Relaxed structures from a DFT study of the coincidence interface of Ir(111) with two sheets of graphene

They can include metastable forms and reference structures, such as a clean host or a free molecule. Learned potentials proposed many of the starting structures, and made any amorphous part.

A periodic cell (C64Ir78), relaxed in r2SCAN+rVV10 with the first 45 atoms held:
142
Lattice="9.4881 2.3477 0 -6.7772 7.0431 0 0 0 21.2201" pbc="T T T"
Ir -1.356 2.333 1.598
Ir 1.354 2.338 1.599
Ir 4.063 2.336 1.602
Ir 6.775 2.332 1.599
Ir -2.71 4.681 1.598
Ir 0.001 4.685 1.598
Ir 2.713 4.685 1.602
Ir 5.423 4.68 1.602
Ir -4.068 7.032 1.598
Ir -1.358 7.03 1.598
Ir 1.357 7.032 1.598
Ir 4.07 7.031 1.599
Ir 2.711 9.378 1.597
C 3.389 1.553 19.344
C 5.76 2.141 19.344
C 3.05 2.922 19.329
C 1.695 3.313 19.344
C 5.421 3.51 19.329
C 4.066 3.9 19.319
C 6.437 4.488 19.344
C 1.356 4.682 19.347
C 3.727 5.269 19.329
C 2.372 5.66 19.344
C 6.098 5.857 19.347
C 4.743 6.247 19.344
C -2.033 8.206 19.347
C 1.017 0.966 19.373
C 0.678 2.335 19.366
C -0.678 2.727 19.37
C 8.132 2.727 19.373
C -1.017 4.096 19.366
C 7.793 4.097 19.366
C -2.373 4.487 19.367
C 0 5.074 19.367
C -2.711 5.857 19.366
C -4.066 6.248 19.37
C -0.339 6.444 19.366
C -1.694 6.836 19.367
C 2.033 7.03 19.366
C 0.677 7.422 19.37
C -4.405 7.618 19.366
C 4.404 7.617 19.366
C 3.049 8.008 19.373
C 0.338 8.792 19.366
C 2.711 9.378 19.385
Ir 0 1.552 3.77
Ir 2.71 1.552 3.77
Ir 5.422 1.552 3.769
Ir -1.355 3.9 3.768
Ir 1.355 3.901 3.769
Ir 4.066 3.9 3.77
Ir 6.778 3.9 3.77
Ir -5.422 6.249 3.77
Ir -2.712 6.248 3.768
Ir 0 6.249 3.768
Ir 2.711 6.249 3.77
Ir 5.422 6.248 3.769
Ir 1.356 8.596 3.77
Ir 1.355 0.77 5.971
Ir -2.711 3.118 5.97
Ir 0 3.118 5.97
Ir 2.711 3.118 5.97
Ir 5.422 3.118 5.97
Ir 8.133 3.118 5.971
Ir -4.066 5.466 5.97
Ir -1.356 5.466 5.969
Ir 1.355 5.466 5.97
Ir 4.066 5.466 5.97
Ir -2.711 7.813 5.97
Ir 0 7.813 5.97
Ir 2.711 7.813 5.971
Ir -1.356 2.335 8.198
Ir 1.355 2.336 8.198
Ir 4.066 2.335 8.197
Ir 6.777 2.335 8.198
Ir -2.711 4.683 8.198
Ir 0 4.683 8.198
Ir 2.711 4.683 8.197
Ir 5.422 4.683 8.197
Ir -4.066 7.031 8.198
Ir -1.356 7.031 8.198
Ir 1.355 7.031 8.198
Ir 4.066 7.031 8.198
Ir 2.711 9.378 8.198
Ir 0 1.553 10.398
Ir 2.712 1.553 10.398
Ir 5.421 1.553 10.399
Ir -1.355 3.901 10.399
Ir 1.356 3.901 10.399
Ir 4.066 3.9 10.398
Ir 6.776 3.901 10.398
Ir -5.422 6.247 10.398
Ir -2.711 6.248 10.399
Ir 0 6.248 10.399
Ir 2.711 6.247 10.398
Ir 5.421 6.247 10.399
Ir 1.355 8.596 10.398
Ir 1.356 0.767 12.566
Ir -2.71 3.119 12.57
Ir 0.003 3.117 12.568
Ir 2.712 3.116 12.57
Ir 5.422 3.12 12.57
Ir 8.134 3.12 12.566
Ir -4.069 5.463 12.568
Ir -1.356 5.466 12.571
Ir 1.354 5.466 12.57
Ir 4.064 5.465 12.57
Ir -2.711 7.812 12.57
Ir -0.002 7.816 12.568
Ir 2.708 7.814 12.566
C 2.032 1.944 16.038
C 0.677 2.334 16.046
C 4.405 2.531 16.014
C 3.049 2.922 16.014
C -2.033 3.117 16.027
C 6.778 3.117 16.038
C 5.422 3.509 16.014
C 0.338 3.704 16.027
C -1.017 4.095 16.027
C 7.794 4.095 16.046
C 2.71 4.292 16.014
C 1.355 4.683 16.02
C -3.728 4.879 16.027
C 5.083 4.879 16.014
C 3.728 5.271 16.014
C -1.356 5.466 16.017
C -2.712 5.857 16.027
C 6.099 5.857 16.02
C 1.017 6.053 16.027
C -0.338 6.444 16.027
C 3.389 6.641 16.038
C 2.034 7.031 16.046
C -3.051 7.227 16.027
C -4.407 7.618 16.046
C 4.405 7.619 16.046
C -0.677 7.813 16.027
C -2.033 8.205 16.02
C 0.34 8.791 16.046
C -0.339 1.356 16.061
C -5.423 6.64 16.061
C 1.695 8.4 16.061
C 2.711 9.378 16.071

A periodic cell (C64Ir77), relaxed in r2SCAN+rVV10 with the first 45 atoms held:
141
Lattice="9.4881 2.3477 0 -6.7772 7.0431 0 0 0 21.2201" pbc="T T T"
Ir -1.356 2.334 1.598
Ir 1.353 2.339 1.599
Ir 4.063 2.337 1.602
Ir 6.775 2.333 1.599
Ir -2.71 4.682 1.598
Ir 0 4.686 1.598
Ir 2.712 4.686 1.602
Ir 5.422 4.681 1.602
Ir -4.069 7.033 1.598
Ir -1.358 7.031 1.598
Ir 1.357 7.033 1.598
Ir 4.069 7.032 1.599
Ir 2.71 9.379 1.597
C 3.389 1.554 19.344
C 5.76 2.142 19.344
C 3.05 2.923 19.329
C 1.695 3.314 19.344
C 5.421 3.511 19.329
C 4.066 3.901 19.319
C 6.437 4.489 19.344
C 1.356 4.683 19.347
C 3.727 5.27 19.329
C 2.372 5.661 19.344
C 6.098 5.858 19.347
C 4.743 6.248 19.344
C -2.033 8.207 19.347
C 1.017 0.967 19.373
C 0.678 2.336 19.366
C -0.678 2.728 19.37
C 8.132 2.728 19.373
C -1.017 4.097 19.366
C 7.792 4.097 19.366
C -2.373 4.488 19.367
C 0 5.075 19.367
C -2.712 5.858 19.366
C -4.067 6.249 19.37
C -0.339 6.445 19.366
C -1.695 6.837 19.367
C 2.033 7.031 19.366
C 0.677 7.423 19.37
C -4.405 7.619 19.366
C 4.404 7.618 19.366
C 3.049 8.009 19.373
C 0.338 8.793 19.366
C 2.71 9.379 19.385
Ir 0 1.553 3.769
Ir 2.709 1.556 3.765
Ir 5.42 1.554 3.765
Ir -1.362 3.898 3.779
Ir 1.355 3.902 3.765
Ir 4.066 3.902 3.776
Ir 6.775 3.9 3.765
Ir -5.424 6.25 3.769
Ir 0.006 6.246 3.78
Ir 2.713 6.249 3.765
Ir 5.422 6.249 3.765
Ir -2.712 6.257 3.779
Ir 1.356 8.598 3.769
Ir 1.355 0.773 5.969
Ir -2.715 3.116 5.975
Ir 0.004 3.12 5.967
Ir 2.714 3.122 5.971
Ir 5.417 3.121 5.971
Ir 8.13 3.119 5.969
Ir -4.069 5.463 5.967
Ir -1.356 5.467 5.964
Ir 1.36 5.466 5.975
Ir 4.066 5.463 5.971
Ir -2.713 7.82 5.975
Ir -0.004 7.818 5.967
Ir 2.711 7.814 5.969
Ir -1.354 2.337 8.192
Ir 6.754 2.345 8.203
Ir 1.372 2.353 8.203
Ir 4.061 2.357 8.218
Ir -2.71 4.684 8.191
Ir -0.001 4.687 8.191
Ir 2.729 4.679 8.218
Ir 5.406 4.671 8.218
Ir -4.068 7.03 8.192
Ir -1.358 7.031 8.191
Ir 1.353 7.035 8.192
Ir 4.07 7.009 8.203
Ir 2.71 9.38 8.194
Ir 0.001 1.559 10.39
Ir 2.718 1.593 10.389
Ir 5.383 1.577 10.387
Ir -1.347 3.9 10.376
Ir 1.392 3.924 10.387
Ir 6.739 3.89 10.389
Ir -5.42 6.247 10.39
Ir -2.719 6.243 10.376
Ir 2.739 6.224 10.389
Ir 5.421 6.206 10.387
Ir -0.004 6.26 10.376
Ir 1.35 8.597 10.39
Ir 1.355 0.761 12.548
Ir -2.723 3.103 12.532
Ir 0.001 3.125 12.547
Ir 5.367 3.137 12.471
Ir 8.142 3.125 12.549
Ir 2.752 3.158 12.471
Ir 4.077 5.412 12.47
Ir -4.065 5.463 12.546
Ir -1.357 5.467 12.546
Ir 1.374 5.467 12.532
Ir -2.721 7.832 12.532
Ir -0.006 7.815 12.547
Ir 2.701 7.822 12.548
C -0.388 1.292 16.033
C 1.984 1.879 16.015
C 0.628 2.27 16.018
C 4.356 2.466 15.994
C 3 2.858 15.996
C -2.082 3.053 16.001
C 6.729 3.052 16.012
C 5.373 3.444 15.993
C 0.289 3.64 16
C -1.066 4.031 16
C 7.745 4.03 16.017
C 2.662 4.227 15.995
C 1.307 4.618 15.998
C -3.777 4.815 16.004
C 5.034 4.814 15.994
C 3.679 5.206 15.997
C -1.404 5.401 15.993
C -2.76 5.793 16.004
C 6.051 5.792 15.997
C 0.968 5.988 16.006
C -0.387 6.379 16.003
C -5.471 6.575 16.038
C 3.34 6.576 16.018
C 1.986 6.967 16.024
C -3.099 7.162 16.007
C -4.455 7.554 16.023
C 4.356 7.554 16.023
C -0.726 7.748 16.002
C -2.082 8.14 15.998
C 1.646 8.335 16.036
C 0.291 8.727 16.018
C 2.662 9.314 16.046

A periodic cell (C64Ir77), relaxed in r2SCAN+rVV10 with the first 45 atoms held:
141
Lattice="9.4881 2.3477 0 -6.7772 7.0431 0 0 0 21.2201" pbc="T T T"
Ir -1.356 2.334 1.598
Ir 1.353 2.339 1.599
Ir 4.063 2.337 1.602
Ir 6.775 2.333 1.599
Ir -2.71 4.682 1.598
Ir 0 4.686 1.598
Ir 2.712 4.686 1.602
Ir 5.422 4.681 1.602
Ir -4.069 7.033 1.598
Ir -1.358 7.031 1.598
Ir 1.357 7.033 1.598
Ir 4.069 7.032 1.599
Ir 2.71 9.379 1.597
C 3.389 1.554 19.344
C 5.76 2.142 19.344
C 3.05 2.923 19.329
C 1.695 3.314 19.344
C 5.421 3.511 19.329
C 4.066 3.901 19.319
C 6.437 4.489 19.344
C 1.356 4.683 19.347
C 3.727 5.27 19.329
C 2.372 5.661 19.344
C 6.098 5.858 19.347
C 4.743 6.248 19.344
C -2.033 8.207 19.347
C 1.017 0.967 19.373
C 0.678 2.336 19.366
C -0.678 2.728 19.37
C 8.132 2.728 19.373
C -1.017 4.097 19.366
C 7.792 4.097 19.366
C -2.373 4.488 19.367
C 0 5.075 19.367
C -2.712 5.858 19.366
C -4.067 6.249 19.37
C -0.339 6.445 19.366
C -1.695 6.837 19.367
C 2.033 7.031 19.366
C 0.677 7.423 19.37
C -4.405 7.619 19.366
C 4.404 7.618 19.366
C 3.049 8.009 19.373
C 0.338 8.793 19.366
C 2.71 9.379 19.385
Ir -0.002 1.554 3.765
Ir 2.71 1.554 3.769
Ir 5.42 1.553 3.768
Ir -1.356 3.901 3.774
Ir 1.352 3.901 3.765
Ir 4.066 3.901 3.769
Ir 6.777 3.903 3.765
Ir -5.416 6.246 3.781
Ir -2.71 6.248 3.764
Ir -0.001 6.249 3.764
Ir 2.704 6.247 3.781
Ir 5.422 6.25 3.765
Ir 1.355 8.605 3.781
Ir 1.352 0.775 5.968
Ir -2.708 3.122 5.97
Ir -0.005 3.121 5.971
Ir 2.708 3.119 5.968
Ir 5.422 3.121 5.968
Ir 8.13 3.124 5.976
Ir -4.062 5.466 5.975
Ir -1.356 5.462 5.97
Ir 1.351 5.463 5.975
Ir 4.07 5.468 5.967
Ir -2.711 7.813 5.968
Ir -0.002 7.81 5.967
Ir 2.71 7.814 5.965
Ir 1.332 2.345 8.203
Ir 4.065 2.337 8.193
Ir 6.775 2.334 8.191
Ir -1.361 2.356 8.219
Ir -2.692 4.678 8.219
Ir -0.016 4.671 8.219
Ir 2.713 4.685 8.19
Ir 5.439 4.7 8.202
Ir -4.068 7.034 8.191
Ir -1.352 7.009 8.204
Ir 1.356 7.031 8.191
Ir 4.065 7.034 8.191
Ir 2.708 9.379 8.191
Ir -0.037 1.575 10.387
Ir 2.707 1.553 10.39
Ir 5.423 1.552 10.39
Ir 1.32 3.89 10.389
Ir 4.066 3.906 10.389
Ir 6.783 3.94 10.388
Ir -2.684 6.224 10.39
Ir -0.001 6.207 10.389
Ir 2.719 6.246 10.374
Ir -5.425 6.258 10.374
Ir 5.456 6.27 10.388
Ir 1.347 8.591 10.374
Ir 1.352 0.765 12.545
Ir -0.054 3.137 12.467
Ir 8.124 3.14 12.529
Ir -2.668 3.158 12.469
Ir -1.344 5.412 12.471
Ir -4.048 5.463 12.532
Ir 1.342 5.45 12.533
Ir 4.061 5.471 12.549
Ir 0.002 7.817 12.547
Ir 2.707 7.815 12.541
Ir 2.719 3.121 12.552
Ir 5.42 3.114 12.551
Ir -2.719 7.82 12.552
C 0.02 0.035 16.049
C 2.391 0.622 16.021
C 4.764 1.209 15.992
C -0.319 1.404 16.038
C -1.674 1.795 16.021
C 7.137 1.795 16.021
C 2.052 1.991 16.012
C 0.697 2.382 16.024
C 4.425 2.578 15.985
C 3.069 2.97 15.987
C -2.014 3.164 16.003
C 6.798 3.164 16.01
C -3.369 3.556 15.998
C 5.442 3.556 15.984
C 0.358 3.751 16.007
C -0.997 4.143 16.003
C 2.731 4.339 15.989
C 1.375 4.73 15.998
C -3.708 4.927 16.005
C 5.104 4.926 15.987
C -5.063 5.318 16.025
C 3.748 5.318 15.989
C -1.336 5.513 15.996
C -2.691 5.904 16.004
C 1.037 6.1 16.006
C -0.318 6.491 16.004
C -5.402 6.687 16.039
C 3.409 6.688 16.016
C 2.054 7.079 16.025
C -3.031 7.274 16
C -0.657 7.86 16.001
C 1.715 8.448 16.04

A periodic cell (C64Ir77), relaxed in r2SCAN+rVV10 with the first 45 atoms held:
141
Lattice="9.4881 2.3477 0 -6.7772 7.0431 0 0 0 21.2201" pbc="T T T"
Ir -1.356 2.334 1.598
Ir 1.353 2.339 1.599
Ir 4.063 2.337 1.602
Ir 6.775 2.333 1.599
Ir -2.71 4.682 1.598
Ir 0 4.686 1.598
Ir 2.712 4.686 1.602
Ir 5.422 4.681 1.602
Ir -4.069 7.033 1.598
Ir -1.358 7.031 1.598
Ir 1.357 7.033 1.598
Ir 4.069 7.032 1.599
Ir 2.71 9.379 1.597
C 3.389 1.554 19.344
C 5.76 2.142 19.344
C 3.05 2.923 19.329
C 1.695 3.314 19.344
C 5.421 3.511 19.329
C 4.066 3.901 19.319
C 6.437 4.489 19.344
C 1.356 4.683 19.347
C 3.727 5.27 19.329
C 2.372 5.661 19.344
C 6.098 5.858 19.347
C 4.743 6.248 19.344
C -2.033 8.207 19.347
C 1.017 0.967 19.373
C 0.678 2.336 19.366
C -0.678 2.728 19.37
C 8.132 2.728 19.373
C -1.017 4.097 19.366
C 7.792 4.097 19.366
C -2.373 4.488 19.367
C 0 5.075 19.367
C -2.712 5.858 19.366
C -4.067 6.249 19.37
C -0.339 6.445 19.366
C -1.695 6.837 19.367
C 2.033 7.031 19.366
C 0.677 7.423 19.37
C -4.405 7.619 19.366
C 4.404 7.618 19.366
C 3.049 8.009 19.373
C 0.338 8.793 19.366
C 2.71 9.379 19.385
Ir -0.001 1.553 3.767
Ir 2.709 1.551 3.77
Ir 5.421 1.553 3.768
Ir -1.356 3.901 3.765
Ir 1.354 3.902 3.766
Ir 4.062 3.902 3.77
Ir 6.776 3.901 3.77
Ir -5.421 6.246 3.779
Ir -2.712 6.246 3.768
Ir 5.418 6.249 3.779
Ir 0 6.25 3.769
Ir 2.711 6.253 3.779
Ir 1.357 8.599 3.769
Ir 1.354 0.772 5.969
Ir -2.711 3.118 5.968
Ir -0.002 3.119 5.974
Ir 2.707 3.117 5.969
Ir 5.421 3.119 5.969
Ir 8.131 3.121 5.97
Ir -4.059 5.461 5.982
Ir -1.355 5.465 5.969
Ir 1.352 5.465 5.968
Ir 4.056 5.461 5.981
Ir -2.713 7.814 5.969
Ir -0.002 7.813 5.969
Ir 2.709 7.824 5.982
Ir -1.354 2.341 8.2
Ir 1.347 2.337 8.199
Ir 4.062 2.337 8.196
Ir 6.777 2.337 8.197
Ir -2.713 4.684 8.199
Ir 0 4.678 8.2
Ir 2.709 4.683 8.198
Ir 5.424 4.682 8.199
Ir -4.069 7.035 8.2
Ir -1.357 7.028 8.198
Ir 1.35 7.028 8.2
Ir 4.064 7.031 8.213
Ir 2.708 9.378 8.199
Ir 2.682 1.569 10.404
Ir 5.419 1.553 10.392
Ir 4.066 3.902 10.384
Ir 6.801 3.917 10.404
Ir -2.716 6.25 10.386
Ir -0.002 6.217 10.406
Ir 2.706 6.244 10.39
Ir 5.422 6.247 10.389
Ir -5.426 6.25 10.388
Ir 1.352 8.593 10.384
Ir -0.009 1.588 10.45
Ir -1.323 3.89 10.451
Ir 1.327 3.877 10.452
Ir 1.365 0.736 12.542
Ir -2.746 3.125 12.545
Ir 2.749 3.11 12.542
Ir 8.11 3.091 12.537
Ir -1.371 5.499 12.544
Ir 1.371 5.49 12.547
Ir 5.412 3.136 12.572
Ir 4.069 5.448 12.566
Ir -4.059 5.479 12.563
Ir -2.724 7.796 12.572
Ir 0.014 7.817 12.57
Ir 2.685 7.815 12.562
C -0.005 0.039 16.038
C 2.366 0.627 16.016
C 4.739 1.213 16.003
C -0.344 1.409 16.007
C -1.7 1.799 15.993
C 7.112 1.8 16.027
C 2.026 1.996 15.994
C 0.671 2.387 15.988
C 4.4 2.582 15.995
C 3.044 2.974 15.982
C -2.038 3.169 15.97
C 6.773 3.169 16.009
C -3.394 3.561 15.985
C 5.417 3.56 15.992
C 0.333 3.756 15.969
C -1.021 4.147 15.965
C 2.706 4.344 15.982
C 1.35 4.735 15.974
C -3.733 4.931 16
C 5.078 4.931 15.99
C -5.089 5.323 16.026
C 3.723 5.322 15.992
C -1.361 5.518 15.975
C -2.717 5.909 15.998
C 1.012 6.105 15.997
C -0.343 6.496 15.999
C -5.428 6.692 16.035
C 3.384 6.693 16.018
C 2.029 7.083 16.026
C -3.056 7.279 16.005
C -0.682 7.865 16.011
C 1.69 8.452 16.04

A periodic cell (C64Ir79), relaxed in r2SCAN+rVV10 with the first 45 atoms held:
143
Lattice="9.4881 2.3477 0 -6.7772 7.0431 0 0 0 21.2201" pbc="T T T"
Ir -1.356 2.334 1.598
Ir 1.354 2.339 1.599
Ir 4.063 2.337 1.602
Ir 6.775 2.333 1.599
Ir -2.71 4.682 1.598
Ir 0.001 4.686 1.598
Ir 2.712 4.686 1.602
Ir 5.423 4.681 1.602
Ir -4.068 7.033 1.598
Ir -1.358 7.031 1.598
Ir 1.357 7.033 1.598
Ir 4.069 7.031 1.599
Ir 2.711 9.379 1.597
C 3.389 1.554 19.344
C 5.76 2.142 19.344
C 3.05 2.923 19.329
C 1.695 3.314 19.344
C 5.421 3.511 19.329
C 4.066 3.901 19.319
C 6.437 4.489 19.344
C 1.356 4.683 19.347
C 3.727 5.27 19.329
C 2.372 5.661 19.344
C 6.098 5.858 19.347
C 4.743 6.248 19.344
C -2.033 8.207 19.347
C 1.017 0.967 19.373
C 0.678 2.336 19.366
C -0.678 2.728 19.37
C 8.132 2.728 19.373
C -1.017 4.097 19.366
C 7.793 4.097 19.366
C -2.373 4.488 19.367
C 0 5.075 19.367
C -2.711 5.858 19.366
C -4.066 6.249 19.37
C -0.339 6.445 19.366
C -1.694 6.837 19.367
C 2.033 7.031 19.366
C 0.677 7.423 19.37
C -4.405 7.619 19.366
C 4.404 7.618 19.366
C 3.049 8.009 19.373
C 0.338 8.793 19.366
C 2.711 9.379 19.385
Ir -0.001 1.553 3.763
Ir 2.709 1.553 3.764
Ir 5.422 1.552 3.765
Ir -1.356 3.901 3.764
Ir 1.354 3.902 3.765
Ir 4.066 3.901 3.764
Ir 6.778 3.9 3.764
Ir -5.423 6.25 3.763
Ir -2.711 6.249 3.764
Ir 0 6.249 3.764
Ir 5.422 6.25 3.765
Ir 2.711 6.25 3.764
Ir 1.356 8.597 3.763
Ir 1.355 0.772 5.96
Ir -2.713 3.116 5.959
Ir 0.001 3.118 5.959
Ir 2.712 3.12 5.959
Ir 5.42 3.12 5.959
Ir 8.132 3.118 5.96
Ir -4.068 5.466 5.959
Ir -1.356 5.466 5.956
Ir 1.359 5.466 5.959
Ir 4.066 5.465 5.959
Ir -2.713 7.818 5.959
Ir -0.001 7.816 5.959
Ir 2.711 7.814 5.96
Ir -1.349 2.339 8.176
Ir 1.355 2.335 8.182
Ir 4.067 2.329 8.183
Ir 6.778 2.337 8.182
Ir -2.706 4.689 8.179
Ir -0.007 4.686 8.179
Ir 2.704 4.687 8.183
Ir 5.427 4.688 8.183
Ir -4.067 7.024 8.176
Ir -1.354 7.025 8.179
Ir 1.349 7.036 8.176
Ir 4.065 7.032 8.182
Ir 2.711 9.379 8.185
Ir 0.003 1.554 10.377
Ir 2.716 1.556 10.379
Ir 5.414 1.559 10.38
Ir -1.359 3.899 10.379
Ir 1.364 3.905 10.38
Ir 4.066 3.901 10.364
Ir 6.772 3.905 10.379
Ir -5.423 6.246 10.377
Ir 0.003 6.248 10.379
Ir 2.71 6.243 10.379
Ir 5.42 6.24 10.38
Ir -2.712 6.253 10.379
Ir 1.354 8.599 10.377
Ir 1.354 0.765 12.546
Ir -2.686 3.136 12.542
Ir 8.138 3.121 12.546
Ir 1.328 5.479 12.542
Ir -2.709 7.784 12.542
Ir 2.706 7.818 12.546
Ir 0.001 3.119 12.551
Ir 2.647 3.076 12.561
Ir 5.49 3.085 12.561
Ir -4.067 5.465 12.551
Ir -1.356 5.466 12.557
Ir 4.061 5.543 12.561
Ir -0.001 7.815 12.551
Ir 4.066 3.901 14.464
C -0.339 1.357 16.113
C 0.675 2.333 16.132
C -2.031 3.121 16.115
C 0.335 3.706 16.117
C -1.017 4.097 16.088
C 7.796 4.095 16.128
C -3.726 4.882 16.117
C -1.356 5.466 16.077
C -2.711 5.858 16.088
C 1.013 6.054 16.115
C -0.339 6.444 16.088
C -5.424 6.64 16.113
C 2.033 7.035 16.128
C -3.049 7.224 16.115
C -4.408 7.617 16.128
C 4.403 7.622 16.132
C -0.677 7.811 16.117
C 1.695 8.402 16.113
C 0.342 8.792 16.132
C 2.711 9.379 16.115
C 2.02 1.932 16.166
C 3.04 2.912 16.245
C 6.795 3.114 16.166
C -3.376 3.522 16.157
C 5.436 3.507 16.245
C 1.338 4.689 16.157
C 3.723 5.284 16.245
C 3.383 6.658 16.166
C -2.029 8.188 16.157
C 4.409 2.514 16.256
C 2.694 4.298 16.256
C 5.096 4.891 16.256

A periodic cell (C64Ir79), relaxed in r2SCAN+rVV10 with the first 45 atoms held:
143
Lattice="9.4881 2.3477 0 -6.7772 7.0431 0 0 0 21.2201" pbc="T T T"
Ir -1.356 2.334 1.598
Ir 1.353 2.339 1.599
Ir 4.063 2.337 1.602
Ir 6.775 2.333 1.599
Ir -2.71 4.682 1.598
Ir 0 4.686 1.598
Ir 2.712 4.686 1.602
Ir 5.422 4.681 1.602
Ir -4.069 7.033 1.598
Ir -1.358 7.031 1.598
Ir 1.357 7.033 1.598
Ir 4.069 7.032 1.599
Ir 2.71 9.379 1.597
C 3.389 1.554 19.344
C 5.76 2.142 19.344
C 3.05 2.923 19.329
C 1.695 3.314 19.344
C 5.421 3.511 19.329
C 4.066 3.901 19.319
C 6.437 4.489 19.344
C 1.356 4.683 19.347
C 3.727 5.27 19.329
C 2.372 5.661 19.344
C 6.098 5.858 19.347
C 4.743 6.248 19.344
C -2.033 8.207 19.347
C 1.017 0.967 19.373
C 0.678 2.336 19.366
C -0.678 2.728 19.37
C 8.132 2.728 19.373
C -1.017 4.097 19.366
C 7.792 4.097 19.366
C -2.373 4.488 19.367
C 0 5.075 19.367
C -2.712 5.858 19.366
C -4.067 6.249 19.37
C -0.339 6.445 19.366
C -1.695 6.837 19.367
C 2.033 7.031 19.366
C 0.677 7.423 19.37
C -4.405 7.619 19.366
C 4.404 7.618 19.366
C 3.049 8.009 19.373
C 0.338 8.793 19.366
C 2.71 9.379 19.385
Ir -0.003 1.551 3.763
Ir 2.707 1.552 3.763
Ir 5.419 1.552 3.765
Ir -1.358 3.899 3.762
Ir 1.352 3.9 3.763
Ir 4.063 3.899 3.764
Ir 6.775 3.898 3.766
Ir -5.425 6.248 3.763
Ir -2.714 6.248 3.764
Ir -0.003 6.248 3.764
Ir 2.707 6.248 3.766
Ir 5.419 6.247 3.763
Ir 1.353 8.595 3.765
Ir 1.351 0.768 5.96
Ir -2.717 3.117 5.959
Ir -0.006 3.115 5.958
Ir 2.705 3.116 5.958
Ir 5.415 3.119 5.959
Ir 8.127 3.117 5.96
Ir -4.072 5.461 5.958
Ir -1.363 5.46 5.957
Ir 1.352 5.463 5.958
Ir 4.063 5.464 5.959
Ir -2.717 7.809 5.957
Ir -0.005 7.811 5.957
Ir 2.71 7.811 5.959
Ir -1.361 2.332 8.182
Ir 1.348 2.331 8.184
Ir 4.059 2.323 8.173
Ir 6.773 2.326 8.18
Ir -2.712 4.683 8.182
Ir 0 4.682 8.174
Ir 2.704 4.677 8.18
Ir 5.416 4.672 8.183
Ir -4.075 7.027 8.181
Ir -1.358 7.032 8.179
Ir 1.341 7.029 8.177
Ir 4.053 7.03 8.183
Ir 2.699 9.379 8.177
Ir -0.01 1.55 10.378
Ir 2.701 1.543 10.376
Ir 5.412 1.551 10.379
Ir -1.369 3.899 10.378
Ir 1.348 3.895 10.375
Ir 4.063 3.894 10.372
Ir 6.762 3.903 10.383
Ir -5.429 6.236 10.382
Ir -2.721 6.232 10.38
Ir -0.013 6.24 10.377
Ir 2.708 6.248 10.374
Ir 5.413 6.243 10.363
Ir 1.35 8.59 10.379
Ir 1.341 0.766 12.547
Ir -0.008 3.112 12.546
Ir 2.697 3.101 12.544
Ir 5.413 3.081 12.54
Ir 3.976 5.408 12.542
Ir -1.343 5.476 12.542
Ir 1.342 5.46 12.549
Ir -2.724 7.802 12.55
Ir 2.673 7.819 12.541
Ir -2.661 3.083 12.566
Ir 8.121 3.113 12.551
Ir -4.081 5.523 12.569
Ir -0.011 7.806 12.556
Ir 5.348 6.196 14.464
C 0.21 1.269 16.103
C -1.142 1.659 16.123
C 2.58 1.855 16.093
C 1.226 2.246 16.095
C 4.954 2.439 16.093
C 3.596 2.831 16.099
C 7.327 3.025 16.108
C 5.975 3.403 16.14
C 0.888 3.614 16.09
C -0.464 4.005 16.119
C 3.248 4.19 16.13
C 1.903 4.591 16.1
C -0.804 5.379 16.111
C 1.562 5.964 16.093
C 0.21 6.355 16.073
C -6.229 6.945 16.122
C 2.566 6.946 16.139
C -2.499 7.141 16.117
C -3.858 7.533 16.127
C -0.129 7.724 16.065
C -1.485 8.116 16.074
C 2.24 8.312 16.105
C 0.887 8.702 16.075
C -1.465 3.024 16.164
C -2.825 3.417 16.248
C 5.635 4.772 16.244
C -4.538 5.195 16.249
C 4.268 5.171 16.22
C -2.148 5.781 16.168
C -4.879 6.569 16.167
C 3.921 6.556 16.242
C -3.164 4.803 16.274
